Relaxed structures from a DFT study of cyclo[CH2CH2CH2CH2CH2CH] adsorbed on Mo(110)

They can include metastable forms and reference structures, such as a clean host or a free molecule. Learned potentials proposed many of the starting structures, and made any amorphous part.

A slab (C6H11Mo64), relaxed in rev-vdW-DF2 with the first 32 atoms held:
81
Lattice="10.9074 0 0 -3.6358 10.2836 0 0 0 25" pbc="T T F"
Mo 0 0 6
Mo 2.727 0 6
Mo 5.454 0 6
Mo 8.181 0 6
Mo -0.909 2.571 6
Mo 1.818 2.571 6
Mo 4.545 2.571 6
Mo 7.272 2.571 6
Mo -1.818 5.142 6
Mo 0.909 5.142 6
Mo 3.636 5.142 6
Mo 6.363 5.142 6
Mo -2.727 7.713 6
Mo 0 7.713 6
Mo 2.727 7.713 6
Mo 5.454 7.713 6
Mo 0.909 1.285 8.226
Mo 3.636 1.285 8.226
Mo 6.363 1.285 8.226
Mo 9.089 1.285 8.226
Mo 0 3.856 8.226
Mo 2.727 3.856 8.226
Mo 5.454 3.856 8.226
Mo 8.181 3.856 8.226
Mo -0.909 6.427 8.226
Mo 1.818 6.427 8.226
Mo 4.545 6.427 8.226
Mo 7.272 6.427 8.226
Mo -1.818 8.998 8.226
Mo 0.909 8.998 8.226
Mo 3.636 8.998 8.226
Mo 6.363 8.998 8.226
Mo 2.729 0.001 10.468
Mo 8.182 0.001 10.456
Mo -0.907 2.57 10.459
Mo 1.805 2.569 10.457
Mo 4.538 2.584 10.473
Mo 7.261 2.582 10.465
Mo -1.815 5.139 10.464
Mo 0.912 5.134 10.467
Mo 3.646 5.133 10.468
Mo 6.36 5.145 10.463
Mo 0.001 7.71 10.459
Mo 2.73 7.713 10.456
Mo 5.453 7.718 10.463
Mo 8.18 7.708 10.469
Mo 1.819 10.281 10.454
Mo 7.269 10.28 10.469
Mo 3.623 1.241 12.566
Mo 6.367 1.25 12.567
Mo 0.895 1.298 12.613
Mo 9.099 1.285 12.6
Mo 0.018 3.858 12.61
Mo 8.196 3.865 12.576
Mo -0.913 6.429 12.611
Mo 4.554 6.45 12.609
Mo 7.298 6.436 12.594
Mo 1.77 6.459 12.582
Mo -1.821 8.998 12.605
Mo 0.912 8.987 12.613
Mo 3.626 9.012 12.59
Mo 6.366 9.01 12.605
Mo 2.72 3.87 12.652
Mo 5.402 3.857 12.724
H 6.172 3.254 14.397
C 4.182 4.339 14.635
H 4.637 6.561 14.637
H 3.18 3.837 14.791
C 5.259 3.416 15.162
C 4.093 5.753 15.231
H 4.87 2.392 15.267
H 3.039 6.071 15.268
H 6.751 5.768 15.79
H 7.031 3.34 16.413
C 6.038 3.819 16.429
C 6.149 5.327 16.608
C 4.751 5.931 16.608
H 4.771 7.003 16.858
H 5.496 3.399 17.295
H 4.13 5.429 17.372
H 6.677 5.554 17.547

A slab (C6H11Mo64), relaxed in rev-vdW-DF2 with the first 32 atoms held:
81
Lattice="10.9074 0 0 -3.6358 10.2836 0 0 0 25" pbc="T T F"
Mo 0 0 6
Mo 2.727 0 6
Mo 5.454 0 6
Mo 8.181 0 6
Mo -0.909 2.571 6
Mo 1.818 2.571 6
Mo 4.545 2.571 6
Mo 7.272 2.571 6
Mo -1.818 5.142 6
Mo 0.909 5.142 6
Mo 3.636 5.142 6
Mo 6.363 5.142 6
Mo -2.727 7.713 6
Mo 0 7.713 6
Mo 2.727 7.713 6
Mo 5.454 7.713 6
Mo 0.909 1.285 8.226
Mo 3.636 1.285 8.226
Mo 6.363 1.285 8.226
Mo 9.089 1.285 8.226
Mo 0 3.856 8.226
Mo 2.727 3.856 8.226
Mo 5.454 3.856 8.226
Mo 8.181 3.856 8.226
Mo -0.909 6.427 8.226
Mo 1.818 6.427 8.226
Mo 4.545 6.427 8.226
Mo 7.272 6.427 8.226
Mo -1.818 8.998 8.226
Mo 0.909 8.998 8.226
Mo 3.636 8.998 8.226
Mo 6.363 8.998 8.226
Mo 2.725 0.001 10.454
Mo 10.897 0.003 10.473
Mo -0.912 2.58 10.457
Mo 1.815 2.567 10.468
Mo 4.542 2.572 10.453
Mo 7.278 2.572 10.464
Mo -1.814 5.14 10.459
Mo 0.911 5.143 10.47
Mo 3.64 5.143 10.466
Mo 6.365 5.139 10.461
Mo 0.002 7.711 10.458
Mo 2.723 7.708 10.458
Mo 5.444 7.721 10.471
Mo 8.174 7.717 10.459
Mo 1.823 10.275 10.461
Mo 4.551 10.27 10.47
Mo 0.927 1.298 12.583
Mo 3.633 1.286 12.61
Mo 6.305 1.339 12.565
Mo 9.068 1.288 12.638
Mo 8.182 3.844 12.613
Mo -0.006 3.861 12.611
Mo 2.73 3.855 12.605
Mo 5.449 3.861 12.61
Mo -0.909 6.426 12.601
Mo 1.817 6.429 12.604
Mo 4.538 6.407 12.595
Mo 7.282 6.395 12.575
Mo -1.799 9.002 12.569
Mo 0.906 8.999 12.573
Mo 3.668 9.011 12.692
Mo 6.365 8.997 12.686
H 7.225 8.801 14.49
H 2.89 9.495 14.474
C 5.176 9.795 14.515
H 8.953 0.643 14.616
C 6.388 9.165 15.218
C 3.811 9.521 15.187
H 5.996 7.056 15.509
H 3.602 7.383 15.477
H 7.167 0.147 15.75
H 6.939 9.959 15.751
C 6.142 7.96 16.129
C 3.694 8.295 16.095
H 7.05 7.789 16.728
H 2.757 8.381 16.67
C 4.909 8.154 17.004
H 5.023 9.05 17.642
H 4.782 7.293 17.677

A slab (C6H11Mo64), relaxed in rev-vdW-DF2 with the first 32 atoms held:
81
Lattice="10.9074 0 0 -3.6358 10.2836 0 0 0 25" pbc="T T F"
Mo 0 0 6
Mo 2.727 0 6
Mo 5.454 0 6
Mo 8.181 0 6
Mo -0.909 2.571 6
Mo 1.818 2.571 6
Mo 4.545 2.571 6
Mo 7.272 2.571 6
Mo -1.818 5.142 6
Mo 0.909 5.142 6
Mo 3.636 5.142 6
Mo 6.363 5.142 6
Mo -2.727 7.713 6
Mo 0 7.713 6
Mo 2.727 7.713 6
Mo 5.454 7.713 6
Mo 0.909 1.285 8.226
Mo 3.636 1.285 8.226
Mo 6.363 1.285 8.226
Mo 9.089 1.285 8.226
Mo 0 3.856 8.226
Mo 2.727 3.856 8.226
Mo 5.454 3.856 8.226
Mo 8.181 3.856 8.226
Mo -0.909 6.427 8.226
Mo 1.818 6.427 8.226
Mo 4.545 6.427 8.226
Mo 7.272 6.427 8.226
Mo -1.818 8.998 8.226
Mo 0.909 8.998 8.226
Mo 3.636 8.998 8.226
Mo 6.363 8.998 8.226
Mo 5.462 0.003 10.461
Mo -0.907 2.567 10.459
Mo 1.82 2.572 10.454
Mo 4.544 2.575 10.464
Mo 7.273 2.572 10.469
Mo -1.816 5.142 10.47
Mo 0.91 5.141 10.451
Mo 3.636 5.145 10.461
Mo 6.36 5.139 10.469
Mo -0.005 7.72 10.472
Mo 2.723 7.721 10.462
Mo 5.455 7.714 10.464
Mo 8.17 7.71 10.454
Mo -3.632 10.276 10.465
Mo -0.901 10.277 10.471
Mo 4.545 10.281 10.46
Mo 0.876 1.314 12.591
Mo 3.623 1.314 12.599
Mo 6.389 1.276 12.591
Mo 9.089 1.282 12.605
Mo 0.009 3.839 12.603
Mo 2.719 3.87 12.597
Mo 5.461 3.867 12.605
Mo 8.17 3.856 12.603
Mo -0.915 6.388 12.575
Mo 1.817 6.416 12.587
Mo 4.549 6.43 12.598
Mo 7.257 6.437 12.61
Mo -1.802 9.036 12.648
Mo 3.609 9.006 12.598
Mo 6.384 8.998 12.598
Mo 0.873 8.963 12.674
H -1.511 9.217 14.634
C -0.354 9.215 14.611
H 3.339 1.166 14.714
H -0.291 7.075 15.091
C 3.643 0.253 15.311
H 4.736 0.308 15.452
C 0.004 8.042 15.547
H 1.103 7.993 15.672
H 1.846 0.447 16.5
C 2.939 0.413 16.667
H -1.766 8.1 16.782
C -0.672 8.183 16.922
H 3.226 1.372 17.128
H -0.37 7.345 17.571
C -0.342 9.522 17.582
H 0.738 9.559 17.814
H -0.874 9.616 18.541

A slab (C6H11Mo64), relaxed in rev-vdW-DF2 with the first 32 atoms held:
81
Lattice="10.9074 0 0 -3.6358 10.2836 0 0 0 25" pbc="T T F"
Mo 0 0 6
Mo 2.727 0 6
Mo 5.454 0 6
Mo 8.181 0 6
Mo -0.909 2.571 6
Mo 1.818 2.571 6
Mo 4.545 2.571 6
Mo 7.272 2.571 6
Mo -1.818 5.142 6
Mo 0.909 5.142 6
Mo 3.636 5.142 6
Mo 6.363 5.142 6
Mo -2.727 7.713 6
Mo 0 7.713 6
Mo 2.727 7.713 6
Mo 5.454 7.713 6
Mo 0.909 1.285 8.226
Mo 3.636 1.285 8.226
Mo 6.363 1.285 8.226
Mo 9.089 1.285 8.226
Mo 0 3.856 8.226
Mo 2.727 3.856 8.226
Mo 5.454 3.856 8.226
Mo 8.181 3.856 8.226
Mo -0.909 6.427 8.226
Mo 1.818 6.427 8.226
Mo 4.545 6.427 8.226
Mo 7.272 6.427 8.226
Mo -1.818 8.998 8.226
Mo 0.909 8.998 8.226
Mo 3.636 8.998 8.226
Mo 6.363 8.998 8.226
Mo 5.455 0.003 10.47
Mo 8.179 0.001 10.463
Mo 1.817 2.569 10.452
Mo 4.544 2.574 10.465
Mo 7.269 2.568 10.462
Mo 9.989 2.572 10.464
Mo 0.91 5.148 10.463
Mo 3.636 5.142 10.459
Mo 6.37 5.141 10.476
Mo 9.08 5.142 10.468
Mo -2.721 7.709 10.467
Mo 0.01 7.715 10.453
Mo 2.726 7.714 10.463
Mo 5.455 7.709 10.457
Mo -3.635 10.281 10.453
Mo -0.911 10.281 10.468
Mo 0.906 1.283 12.61
Mo 3.635 1.283 12.6
Mo 6.359 1.282 12.607
Mo 9.09 1.281 12.574
Mo 0.068 3.819 12.567
Mo 5.428 3.849 12.594
Mo 2.729 3.854 12.61
Mo -0.908 6.401 12.635
Mo 1.804 6.424 12.605
Mo 4.536 6.419 12.591
Mo -1.823 9.019 12.581
Mo 0.915 8.991 12.609
Mo 3.632 8.997 12.598
Mo 6.372 8.986 12.584
Mo 8.183 3.885 12.688
Mo 7.264 6.421 12.651
H 8.967 3.465 14.53
C 8.443 5.692 14.515
H -1.372 6.061 14.59
H 7.565 7.624 15.135
C 8.488 4.296 15.167
H 7.465 3.971 15.422
C 7.702 6.603 15.532
H 6.694 6.192 15.719
H -0.528 4.612 16.171
C 9.35 4.308 16.437
H -1.436 7.162 16.638
C 8.503 6.672 16.846
H 9.411 3.294 16.863
C 8.738 5.285 17.448
H 7.97 7.315 17.565
H 7.774 4.874 17.797
H -1.519 5.361 18.335

A slab (C6H11Mo64), relaxed in rev-vdW-DF2 with the first 32 atoms held:
81
Lattice="10.9074 0 0 -3.6358 10.2836 0 0 0 25" pbc="T T F"
Mo 0 0 6
Mo 2.727 0 6
Mo 5.454 0 6
Mo 8.181 0 6
Mo -0.909 2.571 6
Mo 1.818 2.571 6
Mo 4.545 2.571 6
Mo 7.272 2.571 6
Mo -1.818 5.142 6
Mo 0.909 5.142 6
Mo 3.636 5.142 6
Mo 6.363 5.142 6
Mo -2.727 7.713 6
Mo 0 7.713 6
Mo 2.727 7.713 6
Mo 5.454 7.713 6
Mo 0.909 1.285 8.226
Mo 3.636 1.285 8.226
Mo 6.363 1.285 8.226
Mo 9.089 1.285 8.226
Mo 0 3.856 8.226
Mo 2.727 3.856 8.226
Mo 5.454 3.856 8.226
Mo 8.181 3.856 8.226
Mo -0.909 6.427 8.226
Mo 1.818 6.427 8.226
Mo 4.545 6.427 8.226
Mo 7.272 6.427 8.226
Mo -1.818 8.998 8.226
Mo 0.909 8.998 8.226
Mo 3.636 8.998 8.226
Mo 6.363 8.998 8.226
Mo 2.725 0 10.461
Mo 5.452 0.004 10.455
Mo 8.181 0.003 10.464
Mo -0.906 2.57 10.468
Mo 1.818 2.572 10.464
Mo 4.537 2.578 10.474
Mo 7.272 2.574 10.457
Mo -1.816 5.141 10.455
Mo 0.921 5.129 10.474
Mo 3.646 5.144 10.461
Mo 6.367 5.14 10.461
Mo -2.725 7.713 10.463
Mo 0.001 7.71 10.452
Mo 2.725 7.713 10.463
Mo 5.454 7.715 10.474
Mo 7.271 10.28 10.465
Mo 3.692 1.246 12.596
Mo 0.916 1.266 12.626
Mo 6.373 1.284 12.611
Mo 9.06 1.288 12.591
Mo -0.042 3.895 12.619
Mo 5.47 3.858 12.595
Mo 8.188 3.852 12.612
Mo -0.906 6.425 12.61
Mo 4.548 6.429 12.593
Mo 7.274 6.425 12.596
Mo 1.804 6.468 12.58
Mo -1.808 8.98 12.585
Mo 0.905 8.999 12.607
Mo 3.638 8.998 12.603
Mo 6.357 8.999 12.607
Mo 2.747 3.845 12.701
C 1.259 3.196 14.491
H 0.816 0.933 14.614
H 0.238 3.678 14.671
H 3.31 4.167 14.655
H 3.33 1.349 14.873
H 1.892 5.175 15.12
C 1.244 1.823 15.193
C 2.267 4.14 15.164
C 2.61 1.399 15.727
H 0.505 1.853 16.017
H 2.566 0.367 16.108
H 4.276 2.422 16.65
C 2.577 3.773 16.624
C 3.181 2.373 16.77
H 3.245 4.534 17.056
H 1.623 3.838 17.176
H 2.993 1.998 17.788
